Relaxed surfaces of ReNb7Mo4O32 (P1)

Miller indices refer to the conventional cell with roughly a = 7.7 Å, b = 7.9 Å, c = 10.9 Å, alpha = 110.8°, beta = 79.9°, gamma = 89.8°. A slab's termination, or an adsorbate's site, needn't be the most stable one. Unless it was free, the lattice is the bulk crystal's, which may come from another functional.

A (02-1) slab (12 Mo, 21 Nb, 96 O and 3 Re atoms), relaxed in r2SCAN with the first 56 atoms held:
132
Lattice="7.6242 0 0 3.8087 20.2936 0 0 0 26.9274" pbc="T T F"
O 7.659 7.521 11.428
O 1.911 10.016 11.357
O 5.8 10.041 11.372
O 3.862 20.22 11.413
O 7.653 20.152 11.397
O 4.06 3.686 11.511
O 7.609 3.748 11.487
O 3.859 7.44 11.5
O 9.536 13.791 11.474
O 6.028 13.924 11.481
O 9.565 17.64 11.481
O 5.759 17.582 11.603
Nb 1.955 10.069 13.15
Nb 5.769 10.141 13.167
Nb 7.687 20.243 13.17
Nb 3.824 20.26 13.191
O 3.823 1.805 13.378
O 7.718 1.837 13.429
O 2.027 3.712 13.359
O 7.644 5.571 13.439
O 1.927 7.866 13.441
O 7.666 9.55 13.441
O 3.865 9.567 13.403
O 9.599 11.889 13.414
O 5.789 11.961 13.387
O 3.875 13.816 13.395
O 9.612 15.692 13.42
O 3.883 17.986 13.412
O 7.643 17.959 13.416
O 5.757 19.624 13.401
O 9.574 19.728 13.414
O 3.896 5.512 13.477
O 5.784 7.885 13.456
O 5.763 15.791 13.528
O 7.759 13.826 13.636
O 5.853 3.632 13.657
Mo 7.954 3.707 13.734
Nb 3.863 7.408 13.672
Mo 5.749 13.909 13.747
Nb 9.581 17.506 13.677
Re 5.764 17.636 13.689
Mo 4.113 3.668 13.758
Nb 7.657 7.429 13.787
Mo 9.601 13.79 13.773
O 7.633 20.127 15.324
O 3.897 20.152 15.339
O 3.825 3.608 15.441
O 7.94 3.742 15.448
O 3.854 7.457 15.448
O 1.941 9.969 15.364
O 5.774 10.038 15.38
O 5.756 17.631 15.395
O 9.781 13.796 15.478
O 5.706 13.859 15.454
O 9.58 17.551 15.467
O 7.672 7.4 15.57
O 1.947 10.006 7.347
O 7.642 20.239 7.312
O 3.913 20.281 7.333
O 5.786 10.076 7.366
Nb 0.074 0.052 9.027
Nb 2.001 10.176 9.036
Nb 7.683 20.287 9.007
Nb 5.756 10.193 9.061
O 9.641 12.068 9.201
O 3.893 1.912 9.286
O 7.715 1.981 9.272
O 3.883 5.62 9.31
O 1.924 7.772 9.299
O 5.821 7.773 9.291
O 7.684 9.432 9.31
O 3.876 9.512 9.328
O 5.826 12.079 9.277
O 5.803 15.838 9.322
O 9.64 15.796 9.306
O 3.894 18.036 9.326
O 7.672 18.03 9.312
O 9.6 19.708 9.304
O 5.776 3.776 9.396
O 7.71 5.7 9.374
O 7.739 13.937 9.385
O 5.775 19.708 9.371
O 2.027 3.769 9.579
O 3.936 13.924 9.583
Nb 9.595 17.634 9.744
Mo 3.942 3.714 9.813
Mo 7.72 3.803 9.796
Nb 3.87 7.436 9.751
Re 7.681 7.532 9.761
Mo 5.884 13.932 9.797
Mo 9.655 13.897 9.794
Nb 5.774 17.649 9.83
Nb 1.976 9.982 17.101
Nb 5.75 10.004 17.118
Nb 3.869 20.133 17.102
Nb 7.676 20.103 17.086
O 7.745 13.67 17.446
O 5.807 3.539 17.491
O 3.895 5.435 17.478
O 1.887 7.783 17.488
O 5.846 7.791 17.481
O 3.865 9.513 17.539
O 9.571 11.746 17.548
O 9.616 15.558 17.539
O 9.59 19.697 17.53
O 3.893 1.568 17.584
O 7.701 1.619 17.596
O 7.697 5.594 17.562
O 7.678 9.457 17.575
O 5.817 11.754 17.603
O 5.774 15.616 17.61
O 7.658 18.037 17.58
O 3.884 18.057 17.574
O 5.769 19.7 17.593
O 2.012 3.538 17.652
O 3.961 13.626 17.673
Nb 3.87 7.251 17.794
Re 7.677 7.364 17.797
Nb 9.586 17.473 17.844
Mo 3.913 3.539 17.894
Mo 7.705 3.58 17.867
Mo 9.821 13.743 17.87
Mo 6.032 13.778 17.892
Nb 5.765 17.512 18.014
O 3.996 3.574 19.549
O 7.641 3.68 19.517
O 3.87 7.332 19.496
O 7.666 7.391 19.469
O 9.623 13.685 19.522
O 9.59 17.479 19.539
O 6.078 13.719 19.552
O 5.764 17.527 19.701

A (01-1) slab (8 Mo, 14 Nb, 64 O and 2 Re atoms), relaxed in r2SCAN with the first 54 atoms held:
88
Lattice="7.6242 0 0 -1.9125 10.9281 0 0 0 32.3624" pbc="T T F"
O 1.927 4.342 12.201
O 5.784 4.355 12.223
Nb 3.863 3.832 12.251
Nb 0.033 3.809 12.365
O 1.912 10.577 12.52
O -1.597 10.699 12.575
Nb 1.955 6.501 12.73
O 0.042 5.911 12.813
O 3.865 5.941 12.784
Nb 5.769 6.561 12.772
O 1.975 8.1 13.636
O 5.789 8.178 13.638
O 3.854 3.233 13.924
O 0.047 3.135 14.016
O 3.875 9.904 14.318
O 0.135 9.825 14.547
Mo 1.977 9.741 14.661
Mo 5.749 9.862 14.68
O 1.941 5.604 14.757
O 5.774 5.662 14.796
O 3.9 0.714 15.023
O 0.051 0.767 15.16
O 1.931 2.828 15.842
O 5.795 2.854 15.848
Nb 3.869 2.31 15.921
Re 0.052 2.428 15.979
O 2.157 9.129 16.253
O 5.706 9.196 16.253
O 0.045 4.384 16.432
Nb 1.975 5.045 16.442
O 3.863 4.477 16.482
Nb 5.736 5.054 16.468
O 1.92 6.698 17.309
O 5.815 6.71 17.369
O 3.868 1.703 17.605
O 0.044 1.804 17.568
O 0.124 8.482 17.984
O 3.95 8.3 18.233
Mo 2.21 8.297 18.34
Mo 6.051 8.341 18.332
O 1.921 4.155 18.407
O 5.809 4.173 18.43
O 1.993 10.117 18.747
O 5.741 10.185 18.733
Nb 3.873 0.885 19.618
O 1.937 1.395 19.568
O 5.794 1.408 19.589
Nb 0.042 0.862 19.732
O 1.922 7.63 19.887
O 6.037 7.752 19.942
Nb 1.965 3.554 20.097
Nb 5.778 3.614 20.139
O 0.051 2.964 20.18
O 3.875 2.994 20.151
O 1.941 7.725 7.988
O 5.778 7.731 8.006
Nb 1.95 8.388 9.547
Nb 5.767 8.397 9.563
O 2.09 10.492 9.61
O 5.749 10.505 9.646
O 3.868 8.56 9.992
O 0.062 8.667 9.974
O 2.087 0.853 10.877
O 3.959 2.479 11.018
O 1.923 6.942 10.988
O 5.811 6.971 11.02
Mo 4.152 0.531 11.07
Mo 0.363 0.587 11.05
O 0.055 2.502 11.063
O 5.888 0.735 11.203
O 3.865 0.331 21.328
O 1.964 4.891 21.29
O 5.786 4.946 21.332
O 0.061 0.263 21.448
O 3.886 6.425 22.421
O 0.058 6.403 22.465
O -0.042 9.783 22.53
O 3.969 9.769 22.503
Mo 1.976 6.286 22.776
Mo 5.783 6.313 22.799
Nb 1.965 9.929 22.882
Re 5.773 9.895 22.933
O 1.969 8.043 23.309
O 5.779 8.13 23.386
O 1.999 5.397 24.177
O 5.76 5.442 24.204
O 1.98 10.799 24.333
O -1.866 10.748 24.364

A (100) slab (8 Mo, 14 Nb, 64 O and 2 Re atoms), relaxed in r2SCAN with the first 42 atoms held:
88
Lattice="7.9346 0 0 -3.8733 10.3241 0 0 0 29.8278" pbc="T T F"
O 0.303 4.337 11.858
O 4.295 4.284 11.869
O 2.192 2.187 12.25
Nb 0.036 2.103 12.323
Nb 3.984 2.126 12.304
O 6.199 2.202 12.272
O 0.228 0.267 12.612
O 4.231 0.34 12.659
O -1.599 8.8 12.948
Mo 0.7 8.793 13.013
Mo -3.282 8.81 13.241
O 2.405 8.804 13.192
O 0.33 6.928 13.374
O 4.354 6.961 13.369
O -1.627 5.023 13.688
Nb 0.571 5.138 13.679
O 2.36 5.077 13.688
Nb 4.532 5.089 13.687
O 0.287 2.956 14.083
O 4.244 2.971 14.088
O 0.324 9.121 14.883
O -3.381 9.168 14.945
O 0.303 5.024 15.661
O 4.314 4.977 15.663
Nb 0.061 2.78 16.023
Nb 4.005 2.761 16.064
O 6.219 2.843 16.052
O 2.211 2.881 16.076
O 0.283 0.955 16.446
O 4.209 0.973 16.421
Mo 0.677 9.373 16.742
O 2.385 9.398 16.691
O -1.588 9.43 17.017
Mo -3.302 9.482 17.024
O 0.442 7.528 17.103
O 4.32 7.596 17.063
Re 0.586 5.714 17.445
O 2.292 5.701 17.437
O -1.499 5.784 17.429
Nb 4.651 5.769 17.419
O 4.287 3.69 17.82
O 0.279 3.761 17.805
O 0.242 7.752 7.545
O 2.301 1.646 8.09
O 6.384 1.647 8.058
O 4.393 3.609 8.216
O 0.357 3.772 8.348
Nb 4.112 1.668 8.535
Nb 0.196 1.572 8.574
O -3.551 10.073 8.808
O 0.482 10.149 8.815
Mo 0.598 8.239 9.103
O 2.466 8.214 9.101
O -1.728 8.229 9.335
O 4.34 6.318 9.407
Mo 4.433 8.22 9.526
O 0.504 6.265 9.695
Re 0.527 4.536 9.934
Nb 4.573 4.51 9.865
O 2.293 4.386 10.036
O -1.532 4.523 9.992
O 0.276 2.227 10.325
O 4.244 2.21 10.305
O 0.516 8.495 11.233
O 4.232 8.461 11.205
O -3.651 9.746 18.711
O 0.562 9.73 18.721
O 4.324 5.801 19.386
O 0.384 6.059 19.358
O 6.172 3.508 19.73
O 2.199 3.554 19.692
Nb 0.037 3.368 19.864
Nb 3.996 3.434 19.881
O 0.19 1.577 20.255
O 4.105 1.631 20.398
Mo 0.542 10.036 20.434
O -1.609 10.116 20.741
O 2.209 10.157 20.858
O 4.218 8.258 20.998
Mo -3.358 10.102 20.962
O 0.22 8.337 21.08
Nb 0.459 6.34 21.167
Nb 4.425 6.32 21.167
O 0.216 4.418 21.434
O 4.141 4.422 21.515
O -1.743 6.399 21.6
O 2.225 6.432 21.601
O 0.342 0.14 22.588

A (001) slab (8 Mo, 14 Nb, 64 O and 2 Re atoms), relaxed in r2SCAN with the first 54 atoms held:
88
Lattice="7.6242 0 0 0.0095 7.9346 0 0 0 33.4818" pbc="T T F"
Mo 1.931 0.657 11.51
O 0.057 0.305 11.606
O 3.941 0.547 11.594
Mo 5.783 0.684 11.63
O 5.963 2.389 11.607
O 3.93 4.236 11.564
O 0.132 4.536 11.641
Mo 2.233 4.612 11.566
Mo 6.016 4.636 11.604
O 5.728 6.32 11.649
O 1.997 4.324 13.438
O 1.971 0.315 13.461
O 5.781 0.342 13.534
O 5.726 4.273 13.471
Nb 1.951 0.111 15.284
Nb 1.918 4.102 15.311
Nb 5.781 4.081 15.328
Nb 5.761 0.095 15.355
O 1.956 2.325 15.367
O 5.747 2.31 15.435
O 5.727 6.237 15.425
O 1.991 6.251 15.4
O 0.045 4.33 15.841
O 0.047 0.352 15.855
O 3.848 0.391 15.872
O 3.851 4.318 15.945
O 1.966 0.42 17.536
O 5.733 0.405 17.556
O 1.977 4.344 17.583
O 5.737 4.348 17.61
O 0.035 2.416 17.946
Re 3.858 4.624 17.931
O 3.85 6.331 17.919
Nb 0.045 0.641 18.012
Nb 3.839 0.755 17.99
O 3.853 2.539 18.003
O 0.05 6.403 17.999
Nb 0.051 4.614 18.061
O 3.857 4.48 19.777
O 3.826 0.424 19.851
O 0.078 0.462 19.909
O 0.082 4.373 19.877
O 5.833 0.361 21.711
Mo 4.136 0.736 21.712
O 4.122 2.45 21.662
O 5.854 4.606 21.741
Mo 3.843 4.716 21.657
O 3.8 6.423 21.691
O 2.035 0.66 21.788
Mo 0.294 0.76 21.751
O 0.006 2.444 21.795
O 1.97 4.364 21.753
Mo 0.072 4.743 21.776
O 0.252 6.448 21.754
O 2.002 1.597 7.003
O 2.016 6.201 7.234
O 5.819 1.977 7.437
O 0.204 3.928 7.402
O 3.832 3.931 7.428
O 5.824 5.908 7.4
O 0.124 7.84 7.748
Re 1.998 0.108 7.826
Nb 5.851 4.154 7.828
Nb 2.025 4.41 7.779
O 3.891 7.847 7.776
Nb 5.813 0.212 7.921
O 1.969 0.394 9.585
O 5.896 4.251 9.65
O 2.013 4.4 9.579
O 5.812 0.292 9.732
O 1.884 2.369 11.457
O 2.21 6.327 11.477
O 3.875 0.451 23.542
O 3.916 4.395 23.541
O 0.009 0.396 23.592
O 0.093 4.42 23.643
Nb 3.839 0.336 25.432
Nb 3.91 4.292 25.409
Nb 0.018 0.327 25.471
Nb 0.096 4.294 25.502
O 3.889 2.5 25.686
O 3.885 6.482 25.673
O 0.075 2.501 25.779
O 0.073 6.485 25.809
O 1.976 0.538 25.88
O 5.77 0.537 25.907
O 1.999 4.505 25.9
O 5.786 4.506 25.903
